Relaxed surfaces of CaAs2O6 (P63/mcm)

Miller indices refer to the conventional cell with roughly a = 4.8 Å, c = 10.3 Å. A slab's termination, or an adsorbate's site, needn't be the most stable one. Unless it was free, the lattice is the bulk crystal's, which may come from another functional.

A (10-12) slab (16 As, 8 Ca and 48 O atoms), relaxed in r2SCAN:
72
Lattice="4.8307 0 0 0 13.2633 0 0 0 26.8607" pbc="T T F"
O 0.487 2.09 7.522
O 1.928 8.722 7.522
O 0.893 6.262 7.575
O 1.522 12.894 7.575
As 0.126 0.615 8.224
O 3.244 5.658 8.217
As 2.29 7.247 8.224
O 4.002 12.29 8.217
Ca 2.274 3.322 8.53
Ca 0.141 9.954 8.53
O 3.336 1.205 8.883
O 3.91 7.836 8.883
As 4.759 6.233 9.078
As 2.487 12.864 9.078
O 0.512 4.528 9.506
O 1.904 11.16 9.506
O 0.982 0.509 9.768
O 1.433 7.141 9.768
O 3.239 3.545 10.73
O 4.007 10.177 10.73
O 4.132 6.104 10.8
O 3.114 12.735 10.8
As 4.757 4.45 11.24
As 2.489 11.082 11.24
O 0.839 2.884 11.566
O 1.576 9.516 11.566
Ca 0.003 0.672 11.893
Ca 2.413 7.304 11.893
O 1.428 5.136 12.051
O 0.988 11.767 12.051
As 2.353 3.574 12.333
As 0.062 10.205 12.333
O 3.008 1.911 12.775
O 3.854 4.506 12.826
O 4.238 8.543 12.775
O 3.392 11.138 12.826
O 0.977 0.907 14.034
O 1.438 7.539 14.034
O 1.823 3.503 14.086
O 0.592 10.134 14.086
As 2.477 1.84 14.528
As 4.769 8.472 14.528
O 3.403 0.278 14.81
O 3.843 6.91 14.81
Ca 4.828 4.741 14.968
Ca 2.418 11.373 14.968
O 3.992 2.53 15.295
O 3.254 9.161 15.295
As 0.074 0.964 15.621
As 2.341 7.595 15.621
O 1.591 1.868 16.131
O 1.716 5.942 16.061
O 0.824 8.5 16.131
O 0.699 12.573 16.061
O 3.848 4.904 17.093
O 3.398 11.536 17.093
O 4.319 0.885 17.354
O 2.927 7.517 17.354
As 2.344 5.813 17.783
As 0.071 12.444 17.783
O 1.494 4.209 17.978
O 0.921 10.841 17.978
Ca 2.557 2.091 18.33
Ca 4.689 8.723 18.33
As 4.705 4.799 18.636
O 0.828 6.387 18.643
As 2.541 11.43 18.636
O 1.587 13.019 18.643
O 4.344 3.324 19.338
O 3.308 5.783 19.285
O 2.903 9.955 19.338
O 3.938 12.415 19.285

A (10-13) slab (16 As, 8 Ca and 48 O atoms), relaxed in r2SCAN:
72
Lattice="4.8307 0 0 2.4153 16.2303 0 0 0 25.2269" pbc="T T F"
O 4.224 12.092 7.177
O 3.981 1.472 7.578
O 5.383 9.321 7.782
O 2.903 3.856 8.041
O 1.612 0.745 8.075
As 5.034 10.994 8.107
Ca 5.288 13.985 8.298
As 2.566 2.263 8.421
O 6.333 11.892 8.686
O 3.324 7.873 8.77
As 4.939 1.119 9.025
O 6.77 15.556 9.1
O 0.957 2.709 9.244
Ca 4.747 4.816 9.267
O 5.724 7.058 9.39
As 4.792 8.63 9.448
O 4.164 10.438 9.532
O 3.429 1.828 9.908
O 3.983 14.311 10.139
As 2.405 7.567 10.311
O 1.469 9.16 10.358
O 3 5.833 10.455
O 0.723 0.612 10.7
Ca 2.392 11.311 10.725
O 6.378 13.582 10.794
As 2.481 15.18 10.801
O 3.901 8.362 11.038
O 0.899 4.641 11.491
As 4.882 14.099 11.727
O 5.801 15.685 11.727
O 4.232 12.371 11.824
Ca 2.418 1.663 12.026
O 1.803 7.167 12.015
O 3.325 3.848 12.166
As 2.41 5.443 12.155
O 3.377 14.897 12.368
O 6.285 11.149 12.859
As 4.836 4.373 13.072
O 3.921 5.968 13.061
O 0.613 2.648 13.212
Ca 4.828 8.153 13.201
O 5.429 13.675 13.403
O 3.86 10.361 13.5
As 4.779 11.947 13.5
O 1.517 5.175 13.736
O 3.345 1.454 14.189
As 2.35 10.866 14.426
O 3.283 12.464 14.433
O 1.692 9.203 14.527
Ca 2.439 14.735 14.502
O 4.246 3.982 14.772
O 0.946 0.656 14.869
As 4.841 2.249 14.916
O 5.678 11.735 15.088
O 3.817 7.987 15.319
O 5.497 15.608 15.695
As 2.454 1.185 15.779
O 1.522 2.758 15.837
Ca 2.499 5 15.96
O 1.458 7.107 15.983
O 2.892 10.49 16.127
As 2.307 8.696 16.202
O 3.922 1.943 16.457
O 3.328 14.154 16.541
As 4.68 7.553 16.806
Ca 4.374 12.061 16.929
As 4.627 15.052 17.12
O 4.343 5.96 17.186
O 5.634 9.07 17.152
O 1.863 0.495 17.445
O 3.265 8.344 17.649
O 5.437 13.954 18.05

A (11-24) slab (24 As, 12 Ca and 72 O atoms), relaxed in r2SCAN:
108
Lattice="8.367 0 0 0 14.1156 0 0 0 26.106" pbc="T T F"
O 0 1.82 7.685
O 0 8.508 8.058
O 1.758 3.724 8.276
O 6.609 3.724 8.276
O 2.408 10.602 8.45
O 5.959 10.602 8.45
O 2.441 7.863 8.59
O 5.926 7.863 8.59
Ca 0 5.259 8.764
As 1.339 2.21 8.852
As 7.028 2.21 8.852
As 1.401 9.348 8.876
As 6.966 9.348 8.876
Ca 0 12.714 8.872
O 1.599 0.403 9.011
O 6.767 0.403 9.011
O 4.183 0.039 9.29
O 0 10.461 9.368
O 0 2.505 10.031
O 4.183 6.311 10
Ca 4.183 11.06 10.017
O 2.681 2.198 10.086
O 5.686 2.198 10.086
O 1.557 6.075 10.323
O 6.81 6.075 10.323
As 2.784 7.463 10.306
As 5.583 7.463 10.306
As 2.822 0.404 10.416
As 5.545 0.404 10.416
Ca 4.183 3.991 10.388
O 4.183 8.63 10.58
O 1.577 8.856 10.575
O 6.79 8.856 10.575
O 2.545 12.755 10.773
O 5.822 12.755 10.773
O 0 12.65 11.089
O 4.183 0.702 11.588
O 1.599 0.581 11.795
O 6.768 0.581 11.795
O 0 4.663 11.904
O 2.608 4.449 12.139
O 5.759 4.449 12.139
As 1.397 5.83 12.147
As 6.97 5.83 12.147
O 2.645 7.154 12.128
O 5.722 7.154 12.128
Ca 0 9.39 12.205
As 1.391 12.936 12.223
As 6.976 12.936 12.223
Ca 0 2.26 12.37
O 0 6.996 12.397
O 1.531 11.145 12.584
O 6.836 11.145 12.584
O 4.183 10.871 12.73
O 0 13.291 13.376
O 2.652 13.017 13.522
O 5.715 13.017 13.522
O 4.183 3.05 13.709
Ca 4.183 7.787 13.736
Ca 4.183 0.657 13.901
As 2.792 11.225 13.883
As 5.575 11.225 13.883
O 1.538 2.892 13.978
O 6.829 2.892 13.978
As 2.786 4.216 13.959
As 5.581 4.216 13.959
O 1.575 5.597 13.967
O 6.791 5.597 13.967
O 4.183 5.383 14.202
O 2.585 9.466 14.311
O 5.782 9.466 14.311
O 0 9.345 14.518
O 4.183 11.512 15.017
O 1.638 11.407 15.333
O 6.728 11.407 15.333
O 2.607 1.191 15.531
O 5.76 1.191 15.531
O 0 1.416 15.525
Ca 0 6.055 15.718
As 1.362 9.642 15.69
As 7.005 9.642 15.69
As 1.4 2.583 15.8
As 6.967 2.583 15.8
O 2.627 3.971 15.783
O 5.74 3.971 15.783
O 1.503 7.848 16.02
O 6.864 7.848 16.02
O 0 3.735 16.106
O 4.183 7.541 16.075
Ca 0 13.101 16.089
O 4.183 13.701 16.738
O 0 10.008 16.816
O 2.584 9.643 17.095
O 5.783 9.643 17.095
As 2.783 0.698 17.23
As 5.584 0.698 17.23
Ca 4.183 11.448 17.234
Ca 4.183 4.787 17.342
As 2.845 7.837 17.254
As 5.522 7.837 17.254
O 1.743 2.184 17.516
O 6.624 2.184 17.516
O 1.775 13.56 17.656
O 6.592 13.56 17.656
O 2.425 6.322 17.83
O 5.942 6.322 17.83
O 4.183 1.539 18.048
O 4.183 8.227 18.421

A (20-23) slab (24 As, 12 Ca and 72 O atoms), relaxed in r2SCAN:
108
Lattice="4.8307 0 0 2.4153 24.1069 0 0 0 26.4493" pbc="T T F"
O 1.83 0.728 7.545
O 3.658 4.198 7.472
O 3.192 22.411 7.984
Ca 4.74 2.08 8.272
O 1.395 6.044 8.298
As 2.508 4.855 8.45
O 2.825 18.392 8.384
As 4.588 23.483 8.471
O 5.546 21.912 8.713
O 3.874 15.963 8.765
O 3.791 0.052 9.05
O 1.746 3.38 9.152
O 4.583 11.925 9.164
As 2.474 17.025 9.275
Ca 4.585 19.717 9.337
O 3.519 9.467 9.448
O 6.352 15.455 9.472
As 7.066 22.6 9.484
O 5.692 17.693 9.886
As 4.914 10.509 9.992
Ca 2.547 13.22 10.002
O 3.735 23.611 10.012
O 3.169 5.142 10.1
O 1.044 8.923 10.163
O 2.815 20.997 10.171
As 4.833 16.126 10.263
O 3.959 2.623 10.445
Ca 5.104 6.668 10.648
O 1.702 11.144 10.618
As 2.456 3.587 10.847
O 3.335 17.137 10.817
O 4.25 14.503 10.895
As 2.563 9.568 10.958
O 6.452 22.746 11.211
O 1.55 2.111 11.404
O 0.97 4.432 11.483
O 4.059 10.549 11.535
O 5.553 20.229 11.54
O 3.152 7.911 11.558
As 2.238 21.185 11.919
As 4.87 2.913 12.021
O 5.451 16.213 11.988
Ca 4.772 24.073 12.038
O 1.516 13.67 12.228
O 3.372 3.885 12.373
O 3.15 19.695 12.445
As 4.833 14.627 12.638
O 3.744 21.987 12.599
O 4.238 1.322 12.7
O 1.943 9.631 12.688
O 1.079 7.068 12.944
Ca 2.268 17.555 12.867
O 3.924 13.119 13.124
As 4.661 20.488 13.132
As 2.585 8.049 13.318
O 3.322 15.418 13.325
O 6.167 21.469 13.506
Ca 4.978 10.983 13.583
O 0.593 3.109 13.75
As 2.413 13.911 13.811
O 5.303 18.906 13.762
O 3.502 6.551 13.851
O 4.096 8.842 14.005
O 1.458 0.545 14.077
O 5.73 14.868 14.222
As 4.791 1.518 14.428
Ca 2.474 4.464 14.411
As 5.008 7.353 14.53
O 1.795 12.325 14.462
O 1.693 8.308 14.909
O 3.187 17.988 14.914
O 4.094 20.626 14.892
O 3.861 -0.001 14.967
O 3.281 2.32 15.046
O 0.794 5.792 15.238
As 4.683 18.969 15.491
As 2.375 0.844 15.602
O 3.911 11.4 15.632
O 2.996 14.034 15.555
O 5.544 17.393 15.832
Ca 6.973 21.87 15.801
O 0.872 1.807 16.004
As 2.413 12.411 16.186
O 4.431 7.54 16.279
O 6.202 19.615 16.286
O 4.077 23.395 16.349
O 3.511 4.927 16.437
Ca 4.699 15.317 16.447
As 2.332 18.028 16.457
O 1.555 10.844 16.563
As 5.011 5.937 16.965
O 5.724 13.083 16.978
O 3.727 19.071 17.001
Ca 2.661 8.821 17.112
As 4.772 11.513 17.174
O 3.084 1.051 17.297
O 2.663 16.612 17.285
O 1.04 4.379 17.399
O 1.7 6.625 17.736
O 3.372 12.575 17.684
As 2.658 5.055 17.978
As 4.738 23.683 18
O 4.421 10.146 18.065
Ca 4.922 2.351 18.177
O 5.851 22.493 18.151
O 4.054 6.126 18.466
O 3.001 3.702 18.904
O 1.173 0.232 18.978
